Relaxed structures from a DFT study of the gas-phase protolysis IrCl(CO)3 + N2H4 → Ir(NH2NH)(CO)3 + HCl

They can include metastable forms and fragments. Learned potentials proposed many of the starting structures.

A free molecule (3 C, 3 H, 1 Ir, 2 N and 3 O atoms, singlet), relaxed in ωB97X-D3(BJ):
12
pbc="F F F"
Ir 0.144 0.337 -0.694
C -0.478 -0.845 -2.079
O -0.909 -1.516 -2.89
C 0.588 1.643 -1.987
O 0.889 2.427 -2.767
C 0.276 1.674 0.724
O 0.293 2.493 1.507
N -0.074 -1.069 0.667
H -0.414 -2.001 0.469
N -0.043 -0.782 2.058
H -0.937 -1.006 2.487
H 0.665 -1.355 2.507

The reactants' complex (3 C, 1 Cl, 4 H, 1 Ir, 2 N and 3 O atoms, singlet), relaxed in ωB97X-D3(BJ):
14
pbc="F F F"
Ir -0.187 -0.815 -0.478
C -0.088 -2.205 0.762
O -0.029 -3.054 1.526
C 1.718 -0.919 -0.881
O 2.8 -1.018 -1.214
C -1.903 -1.398 -1.083
O -2.886 -1.771 -1.528
Cl -0.32 0.878 -2.149
N 0.844 1.992 0.659
H 0.598 2.925 0.978
H 0.894 2.023 -0.357
N -0.21 1.077 0.97
H -0.1 0.789 1.935
H -1.13 1.495 0.859
